Relaxed structures: Nb4MoSi3

In Nb4MoSi3, one Mo atom in 4 was replaced by Cr or W. All runs used one cell of 32 atoms, in which the atoms and the lattice relaxed.

Nb4MoSi3 (C2/c), relaxed in r2SCAN:
{"group": "C2/c", "cell": {"a": 11.163, "b": 9.968, "c": 5.025, "beta": 116.75}, "sites": [["Mo", "4e", 0, 0.5, 0.25], ["Nb", "8f", 0.0787, 0.2198, 0.5787], ["Nb", "8f", 0.2198, 0.0788, 0.2199], ["Si", "4e", 0, 0, 0.75], ["Si", "8f", 0.161, 0.3391, 0.1608]]}

Nb4MoSi3 (C2/c), relaxed in PBEsol:
{"group": "C2/c", "cell": {"a": 11.098, "b": 9.909, "c": 4.999, "beta": 116.77}, "sites": [["Mo", "4e", 0, 0.4999, 0.25], ["Nb", "8f", 0.0786, 0.2204, 0.5786], ["Nb", "8f", 0.2204, 0.0787, 0.2206], ["Si", "4e", 0, 0, 0.75], ["Si", "8f", 0.1614, 0.3386, 0.1613]]}

Nb4MoSi3 (C2/c), relaxed in r2SCAN+rVV10:
{"group": "C2/c", "cell": {"a": 11.142, "b": 9.95, "c": 5.015, "beta": 116.75}, "sites": [["Mo", "4e", 0, 0.5, 0.25], ["Nb", "8f", 0.0787, 0.2199, 0.5787], ["Nb", "8f", 0.2199, 0.0788, 0.22], ["Si", "4e", 0, 0, 0.75], ["Si", "8f", 0.1611, 0.339, 0.161]]}

Cr substituting for Mo in Nb4MoSi3 (C2/c), 1 in 4, relaxed in r2SCAN:
32
Lattice="-4.9773 4.9773 2.4965 4.9773 4.9773 2.4965 0 0.0001 -9.9863" pbc="T T T"
Si 0.001 0 -8.738
Nb 0.798 2.186 -7.488
Nb 2.791 4.182 -7.489
Si -1.567 3.406 -7.441
Cr 0.003 4.977 -6.241
Nb -0.79 2.188 -4.995
Si 1.574 3.406 -5.04
Nb -2.789 4.187 -4.994
Nb 2.791 5.772 -4.994
Si -1.567 6.549 -5.042
Nb 0.798 7.769 -4.995
Mo -0.001 4.975 -3.791
Si -0.001 0 -3.745
Nb 0.787 2.188 -2.5
Si -1.597 3.384 -2.502
Nb 2.789 4.189 -2.502
Nb -2.791 5.77 -2.501
Si 1.591 6.571 -2.503
Nb -0.794 7.769 -2.505
Si 0 9.952 -1.251
Si 0 0.003 -1.246
Mo -0.002 4.977 -1.248
Nb -0.794 2.186 0.008
Si 1.591 3.384 0.006
Nb -2.791 4.184 0.005
Nb 2.789 5.765 0.005
Si -1.597 6.571 0.005
Nb 0.787 7.766 0.004
Mo -0.001 4.98 1.294
Nb -2.789 5.768 2.498
Si 1.574 6.549 2.544
Nb -0.79 7.766 2.498

Cr substituting for Mo in Nb4MoSi3 (C2/c), 1 in 4, relaxed in PBEsol:
32
Lattice="-4.9474 4.9472 2.4839 4.9474 4.9472 2.4839 0 0.0002 -9.9361" pbc="T T T"
Si 0.001 0 -8.694
Nb 0.792 2.179 -7.45
Nb 2.768 4.158 -7.451
Si -1.564 3.379 -7.404
Cr 0.003 4.947 -6.21
Nb -0.784 2.181 -4.97
Si 1.57 3.38 -5.015
Nb -2.766 4.163 -4.969
Nb 2.768 5.737 -4.969
Si -1.564 6.515 -5.017
Nb 0.792 7.716 -4.97
Mo -0.001 4.945 -3.77
Si -0.001 0 -3.726
Nb 0.781 2.182 -2.488
Si -1.593 3.358 -2.489
Nb 2.765 4.165 -2.49
Nb -2.768 5.735 -2.489
Si 1.587 6.537 -2.49
Nb -0.789 7.715 -2.493
Si 0 0.004 -1.24
Mo -0.002 4.947 -1.242
Si 0 9.891 -1.245
Nb -0.789 2.18 0.009
Si 1.587 3.358 0.005
Nb -2.768 4.159 0.005
Nb 2.765 5.73 0.005
Si -1.593 6.536 0.004
Nb 0.781 7.712 0.004
Mo -0.001 4.949 1.285
Nb -2.766 5.732 2.485
Si 1.57 6.514 2.53
Nb -0.784 7.714 2.485

Cr substituting for Mo in Nb4MoSi3 (C2/c), 1 in 4, relaxed in r2SCAN+rVV10:
32
Lattice="-4.9682 4.9681 2.4914 4.9682 4.9681 2.4914 0 0.0002 -9.9661" pbc="T T T"
Si 0.001 0 -8.72
Nb 0.796 2.183 -7.473
Nb 2.785 4.175 -7.474
Si -1.566 3.399 -7.426
Cr 0.003 4.968 -6.229
Nb -0.788 2.185 -4.985
Si 1.572 3.399 -5.03
Nb -2.783 4.18 -4.984
Nb 2.785 5.762 -4.984
Si -1.566 6.538 -5.032
Nb 0.796 7.754 -4.985
Mo -0.001 4.966 -3.783
Si -0.001 0 -3.737
Nb 0.785 2.185 -2.495
Si -1.595 3.377 -2.496
Nb 2.783 4.182 -2.497
Nb -2.785 5.76 -2.497
Si 1.589 6.56 -2.497
Nb -0.793 7.753 -2.5
Si 0 0.003 -1.243
Mo -0.002 4.968 -1.246
Si 0 9.933 -1.248
Nb -0.793 2.183 0.008
Si 1.589 3.376 0.006
Nb -2.785 4.177 0.005
Nb 2.783 5.755 0.005
Si -1.595 6.56 0.005
Nb 0.785 7.751 0.004
Mo -0.001 4.97 1.291
Nb -2.783 5.757 2.493
Si 1.572 6.537 2.538
Nb -0.788 7.751 2.493

W substituting for Mo in Nb4MoSi3 (C2/c), 1 in 4, relaxed in r2SCAN:
32
Lattice="-4.9817 4.9818 2.5163 4.9817 4.9818 2.5163 0 -0.0004 -10.0642" pbc="T T T"
Si 0 0 -8.806
Nb 0.784 2.191 -7.546
Si -1.604 3.377 -7.549
Nb 2.789 4.199 -7.546
Si 0 -0.001 -6.29
W 0 4.981 -6.29
Nb -0.783 2.192 -5.034
Si 1.603 3.378 -5.029
Nb -2.788 4.2 -5.034
Nb 2.789 5.763 -5.034
Si -1.604 6.586 -5.031
Nb 0.784 7.772 -5.033
Si 0 0 -3.774
Mo -0.001 4.982 -3.765
Nb 0.784 2.191 -2.515
Si -1.605 3.376 -2.514
Nb 2.791 4.198 -2.516
Nb -2.792 5.766 -2.517
Si 1.606 6.588 -2.514
Nb -0.785 7.773 -2.518
Si 0 0 -1.258
Mo 0.001 4.982 -1.258
Nb -0.785 2.19 0.002
Si 1.606 3.376 -0.002
Nb -2.792 4.198 0.001
Nb 2.791 5.765 0.001
Si -1.605 6.587 -0.002
Nb 0.784 7.772 -0.001
Mo -0.001 4.981 1.25
Nb -2.788 5.764 2.519
Si 1.603 6.586 2.514
Nb -0.783 7.771 2.519

W substituting for Mo in Nb4MoSi3 (C2/c), 1 in 4, relaxed in PBEsol:
32
Lattice="-4.952 4.952 2.5039 4.952 4.952 2.5039 0 -0.0002 -10.0153" pbc="T T T"
Si 0 0 -8.763
Nb 0.777 2.185 -7.51
Si -1.6 3.351 -7.514
Nb 2.767 4.176 -7.51
Si 0 0 -6.259
W 0 4.952 -6.259
Nb -0.777 2.185 -5.009
Si 1.6 3.352 -5.003
Nb -2.766 4.176 -5.01
Nb 2.767 5.728 -5.009
Si -1.6 6.552 -5.004
Nb 0.777 7.719 -5.009
Si 0 0 -3.756
Mo -0.001 4.952 -3.746
Nb 0.778 2.184 -2.502
Si -1.601 3.351 -2.501
Nb 2.768 4.174 -2.504
Nb -2.769 5.73 -2.504
Si 1.602 6.553 -2.502
Nb -0.778 7.72 -2.505
Si 0 0 -1.252
Mo 0.001 4.952 -1.252
Nb -0.778 2.184 0.002
Si 1.602 3.351 -0.001
Nb -2.769 4.174 0.001
Nb 2.768 5.73 0
Si -1.601 6.553 -0.002
Nb 0.778 7.72 -0.001
Mo -0.001 4.951 1.242
Nb -2.766 5.728 2.506
Si 1.6 6.552 2.499
Nb -0.777 7.718 2.506

W substituting for Mo in Nb4MoSi3 (C2/c), 1 in 4, relaxed in r2SCAN+rVV10:
32
Lattice="-4.9727 4.9727 2.511 4.9727 4.9727 2.511 0 -0.0003 -10.0434" pbc="T T T"
Si 0 0 -8.788
Nb 0.782 2.189 -7.531
Si -1.602 3.369 -7.533
Nb 2.783 4.192 -7.53
Si 0 -0.001 -6.277
W 0 4.972 -6.277
Nb -0.781 2.189 -5.024
Si 1.602 3.37 -5.019
Nb -2.782 4.192 -5.024
Nb 2.783 5.753 -5.023
Si -1.602 6.575 -5.02
Nb 0.782 7.756 -5.023
Si 0 0 -3.766
Mo 0 4.973 -3.757
Nb 0.782 2.188 -2.509
Si -1.604 3.369 -2.509
Nb 2.784 4.19 -2.511
Nb -2.785 5.755 -2.511
Si 1.604 6.577 -2.509
Nb -0.783 7.758 -2.513
Si 0 0 -1.255
Mo 0.001 4.973 -1.255
Nb -0.783 2.188 0.002
Si 1.604 3.368 -0.002
Nb -2.785 4.19 0.001
Nb 2.784 5.755 0.001
Si -1.604 6.576 -0.002
Nb 0.782 7.757 -0.001
Mo 0 4.972 1.247
Nb -2.782 5.753 2.513
Si 1.602 6.575 2.509
Nb -0.781 7.756 2.513
